Relaxed structures from a DFT study of Sc(CH3NCH2) adsorbed on Al/Sc-terminated Al3Sc(111)

They can include metastable forms and reference structures, such as a clean host or a free molecule. Learned potentials proposed many of the starting structures, and made any amorphous part.

A slab (Al48C2H5NSc17), relaxed in rev-vdW-DF2 with the first 32 atoms held:
73
Lattice="11.5808 0 0 -5.7904 10.0292 0 0 0 25" pbc="T T F"
Sc 0 0 6
Al 2.895 0 6
Sc 5.79 0 6
Al 8.686 0 6
Al -1.448 2.507 6
Al 1.448 2.507 6
Al 4.343 2.507 6
Al 7.238 2.507 6
Sc -2.895 5.015 6
Al 0 5.015 6
Sc 2.895 5.015 6
Al 5.79 5.015 6
Al -4.343 7.522 6
Al -1.448 7.522 6
Al 1.448 7.522 6
Al 4.343 7.522 6
Al 1.448 0.836 8.364
Al 4.343 0.836 8.364
Al 7.238 0.836 8.364
Al 10.133 0.836 8.364
Sc 0 3.343 8.364
Al 2.895 3.343 8.364
Sc 5.79 3.343 8.364
Al 8.686 3.343 8.364
Al -1.448 5.85 8.364
Al 1.448 5.85 8.364
Al 4.343 5.85 8.364
Al 7.238 5.85 8.364
Sc -2.895 8.358 8.364
Al 0 8.358 8.364
Sc 2.895 8.358 8.364
Al 5.79 8.358 8.364
Sc 8.687 1.652 10.688
Al 4.341 4.158 10.736
Al -2.892 6.673 10.732
Sc 0.013 6.678 10.69
Sc 5.777 6.665 10.73
Al -4.34 9.216 10.734
Al -0.015 1.717 10.787
Sc 2.894 1.685 10.756
Al 5.795 1.689 10.767
Al -1.465 4.168 10.81
Al 1.398 4.158 10.767
Al 7.214 4.156 10.848
Al 2.894 6.71 10.76
Al -1.481 9.187 10.752
Al 1.473 9.176 10.76
Al 4.305 9.178 10.777
Sc 2.883 5.012 13.039
Al -1.336 7.5 13.046
Al -4.389 7.644 12.954
Sc -0.013 0.032 13.096
Sc -0.017 10.012 13.071
Al 7.255 2.419 13.183
Al 4.393 2.55 13.242
Al -0.004 4.985 13.224
Al 1.475 7.53 13.22
Al 4.29 7.529 13.227
Al 2.886 0.057 13.298
Al 1.401 2.535 13.266
Al 10.103 2.555 13.262
Al 5.748 5.012 13.284
Sc 8.57 5.128 13.329
Al 2.879 9.999 13.25
C 6.833 5.196 15.18
Sc -2.918 7.755 15.233
N 8.158 5.737 15.44
H 6.029 5.886 15.515
H 6.678 4.224 15.68
H 9.044 4.018 16.363
C -2.693 5.096 16.547
H -1.685 5.543 16.642
H 8.355 5.205 17.51

A slab (Al48C2H5NSc17), relaxed in rev-vdW-DF2 with the first 32 atoms held:
73
Lattice="11.5808 0 0 -5.7904 10.0292 0 0 0 25" pbc="T T F"
Sc 0 0 6
Al 2.895 0 6
Sc 5.79 0 6
Al 8.686 0 6
Al -1.448 2.507 6
Al 1.448 2.507 6
Al 4.343 2.507 6
Al 7.238 2.507 6
Sc -2.895 5.015 6
Al 0 5.015 6
Sc 2.895 5.015 6
Al 5.79 5.015 6
Al -4.343 7.522 6
Al -1.448 7.522 6
Al 1.448 7.522 6
Al 4.343 7.522 6
Al 1.448 0.836 8.364
Al 4.343 0.836 8.364
Al 7.238 0.836 8.364
Al 10.133 0.836 8.364
Sc 0 3.343 8.364
Al 2.895 3.343 8.364
Sc 5.79 3.343 8.364
Al 8.686 3.343 8.364
Al -1.448 5.85 8.364
Al 1.448 5.85 8.364
Al 4.343 5.85 8.364
Al 7.238 5.85 8.364
Sc -2.895 8.358 8.364
Al 0 8.358 8.364
Sc 2.895 8.358 8.364
Al 5.79 8.358 8.364
Sc 2.889 1.67 10.709
Al 5.772 1.698 10.742
Sc 8.679 1.687 10.744
Al 4.309 4.169 10.724
Sc 0.003 6.691 10.703
Sc 5.777 6.706 10.705
Al -4.326 9.201 10.749
Al 0.003 1.688 10.763
Al -1.444 4.19 10.795
Al 1.401 4.163 10.797
Al 7.222 4.166 10.778
Al -2.889 6.671 10.777
Al 2.878 6.726 10.786
Al -1.492 9.161 10.772
Al 1.467 9.192 10.764
Al 4.305 9.19 10.789
Al 5.664 4.894 12.941
Al -4.217 7.637 13.045
Sc 0.002 10.024 13.038
Al -1.321 2.497 13.123
Sc 2.88 5.018 13.102
Sc -5.774 10.004 13.097
Al 4.347 2.47 13.238
Al -1.411 7.527 13.244
Al 2.922 0.008 13.253
Al 8.668 0.002 13.258
Al 1.459 2.505 13.274
Al 7.205 2.471 13.307
Al -0.035 4.995 13.257
Sc 8.545 4.977 13.297
Al 1.445 7.54 13.254
Al 4.287 7.541 13.267
C 7.802 3.487 15.178
Sc 6.286 6.303 15.163
N 7.838 4.923 15.409
H 6.884 3.024 15.594
H 8.669 2.973 15.63
H -1.83 5.079 16.363
C -2.888 5.349 16.528
H -2.91 6.455 16.617
H 8.368 4.908 17.488

A slab (Al48C2H5NSc17), relaxed in rev-vdW-DF2 with the first 32 atoms held:
73
Lattice="11.5808 0 0 -5.7904 10.0292 0 0 0 25" pbc="T T F"
Sc 0 0 6
Al 2.895 0 6
Sc 5.79 0 6
Al 8.686 0 6
Al -1.448 2.507 6
Al 1.448 2.507 6
Al 4.343 2.507 6
Al 7.238 2.507 6
Sc -2.895 5.015 6
Al 0 5.015 6
Sc 2.895 5.015 6
Al 5.79 5.015 6
Al -4.343 7.522 6
Al -1.448 7.522 6
Al 1.448 7.522 6
Al 4.343 7.522 6
Al 1.448 0.836 8.364
Al 4.343 0.836 8.364
Al 7.238 0.836 8.364
Al 10.133 0.836 8.364
Sc 0 3.343 8.364
Al 2.895 3.343 8.364
Sc 5.79 3.343 8.364
Al 8.686 3.343 8.364
Al -1.448 5.85 8.364
Al 1.448 5.85 8.364
Al 4.343 5.85 8.364
Al 7.238 5.85 8.364
Sc -2.895 8.358 8.364
Al 0 8.358 8.364
Sc 2.895 8.358 8.364
Al 5.79 8.358 8.364
Sc 2.876 1.668 10.685
Sc 8.701 1.673 10.686
Sc -0.006 6.684 10.705
Sc 5.782 6.687 10.735
Al -0.001 1.708 10.764
Al 5.79 1.661 10.774
Al -1.424 4.175 10.76
Al 1.412 4.171 10.768
Al 4.361 4.175 10.76
Al 7.206 4.169 10.769
Al -2.896 6.727 10.781
Al 2.884 6.727 10.785
Al -4.322 9.172 10.762
Al -1.454 9.185 10.821
Al 1.44 9.192 10.82
Al 4.308 9.172 10.77
Al 4.253 2.53 13.028
Sc 11.579 -0.001 13.054
Al 7.351 2.507 13.074
Sc -2.894 5.016 13.078
Sc 2.897 5.017 13.086
Al -1.405 2.532 13.222
Al 1.419 2.511 13.242
Al -4.32 7.533 13.248
Al -1.464 7.522 13.242
Al 1.459 7.527 13.226
Al -2.954 9.991 13.17
Al 2.941 10.005 13.173
Al -0.008 4.999 13.252
Al 5.789 5.031 13.292
Al 4.312 7.538 13.258
Sc 5.785 0.084 13.418
Sc 5.779 2.681 15.376
H 0.894 9.762 15.41
C 5.824 0.42 15.713
H -0.833 9.79 15.959
N 6.17 1.347 16.738
H 7.319 0.193 18.085
C 6.427 0.847 18.069
H 5.575 0.249 18.447
H 6.602 1.682 18.765

A slab (Al48C2H5NSc17), relaxed in rev-vdW-DF2 with the first 32 atoms held:
73
Lattice="11.5808 0 0 -5.7904 10.0292 0 0 0 25" pbc="T T F"
Sc 0 0 6
Al 2.895 0 6
Sc 5.79 0 6
Al 8.686 0 6
Al -1.448 2.507 6
Al 1.448 2.507 6
Al 4.343 2.507 6
Al 7.238 2.507 6
Sc -2.895 5.015 6
Al 0 5.015 6
Sc 2.895 5.015 6
Al 5.79 5.015 6
Al -4.343 7.522 6
Al -1.448 7.522 6
Al 1.448 7.522 6
Al 4.343 7.522 6
Al 1.448 0.836 8.364
Al 4.343 0.836 8.364
Al 7.238 0.836 8.364
Al 10.133 0.836 8.364
Sc 0 3.343 8.364
Al 2.895 3.343 8.364
Sc 5.79 3.343 8.364
Al 8.686 3.343 8.364
Al -1.448 5.85 8.364
Al 1.448 5.85 8.364
Al 4.343 5.85 8.364
Al 7.238 5.85 8.364
Sc -2.895 8.358 8.364
Al 0 8.358 8.364
Sc 2.895 8.358 8.364
Al 5.79 8.358 8.364
Sc 2.898 1.679 10.7
Sc 8.678 1.665 10.697
Sc 0.004 6.692 10.717
Sc 5.781 6.685 10.7
Al -0.001 1.716 10.767
Al 5.789 1.709 10.789
Al -1.465 4.176 10.788
Al 1.442 4.161 10.751
Al 4.366 4.167 10.782
Al 7.233 4.178 10.835
Al -2.907 6.682 10.791
Al 2.898 6.721 10.784
Al -4.313 9.182 10.758
Al -1.47 9.203 10.753
Al 1.474 9.182 10.782
Al 4.313 9.179 10.759
Sc 11.575 0.001 13.045
Al 0.06 4.855 13.031
Al -1.549 7.662 13.04
Sc 2.885 5.019 13.1
Sc 0.002 10.023 13.096
Al 2.869 0.022 13.244
Al 7.214 2.505 13.229
Al 10.159 2.458 13.174
Al 5.767 4.982 13.211
Al -4.372 7.595 13.155
Al 2.891 10.025 13.244
Al 1.457 2.474 13.254
Al 4.361 2.522 13.258
Al 4.354 7.526 13.255
Al 1.507 7.564 13.284
Sc -2.815 5.065 13.426
Sc -0.476 6.404 15.294
H 8.106 5.793 15.467
C -2.449 5.327 15.641
H 8.977 4.208 15.67
N -1.713 5.872 16.718
C -2.197 5.697 18.069
H -3.188 6.171 18.205
H -2.306 4.626 18.323
H -1.497 6.153 18.785

A slab (Al48C2H5NSc17), relaxed in rev-vdW-DF2 with the first 32 atoms held:
73
Lattice="11.5808 0 0 -5.7904 10.0292 0 0 0 25" pbc="T T F"
Sc 0 0 6
Al 2.895 0 6
Sc 5.79 0 6
Al 8.686 0 6
Al -1.448 2.507 6
Al 1.448 2.507 6
Al 4.343 2.507 6
Al 7.238 2.507 6
Sc -2.895 5.015 6
Al 0 5.015 6
Sc 2.895 5.015 6
Al 5.79 5.015 6
Al -4.343 7.522 6
Al -1.448 7.522 6
Al 1.448 7.522 6
Al 4.343 7.522 6
Al 1.448 0.836 8.364
Al 4.343 0.836 8.364
Al 7.238 0.836 8.364
Al 10.133 0.836 8.364
Sc 0 3.343 8.364
Al 2.895 3.343 8.364
Sc 5.79 3.343 8.364
Al 8.686 3.343 8.364
Al -1.448 5.85 8.364
Al 1.448 5.85 8.364
Al 4.343 5.85 8.364
Al 7.238 5.85 8.364
Sc -2.895 8.358 8.364
Al 0 8.358 8.364
Sc 2.895 8.358 8.364
Al 5.79 8.358 8.364
Sc 2.894 1.674 10.71
Sc 8.675 1.687 10.685
Sc -0.002 6.69 10.734
Sc 5.797 6.675 10.69
Al 0.004 1.678 10.816
Al 5.778 1.703 10.767
Al -1.42 4.171 10.76
Al 1.411 4.154 10.781
Al 4.358 4.159 10.759
Al 7.202 4.162 10.765
Al -2.892 6.725 10.767
Al 2.886 6.715 10.763
Al -4.344 9.202 10.814
Al -1.489 9.18 10.789
Al 1.465 9.176 10.767
Al 4.349 9.2 10.775
Al 8.634 0.064 13.055
Al -1.445 2.57 13.145
Sc -2.896 5.016 13.053
Sc 2.891 5.008 13.077
Al 4.367 7.437 13.052
Sc 0.001 10.027 13.088
Al 4.354 2.52 13.249
Al 7.218 2.531 13.236
Al 0.001 4.985 13.248
Al 5.788 4.969 13.222
Al -4.281 7.507 13.151
Al -2.899 10.01 13.249
Al 1.435 2.513 13.252
Al -1.465 7.536 13.264
Al 1.432 7.512 13.287
Sc 5.717 9.985 13.43
Sc 3.438 8.653 15.399
N 5.321 9.652 15.557
H 10.501 1.635 15.842
H 6.138 7.704 15.877
C 5.427 8.419 16.307
C 10.555 0.678 16.379
H 9.48 0.458 16.717
H 11.106 0.801 17.328
H 5.597 8.564 17.386
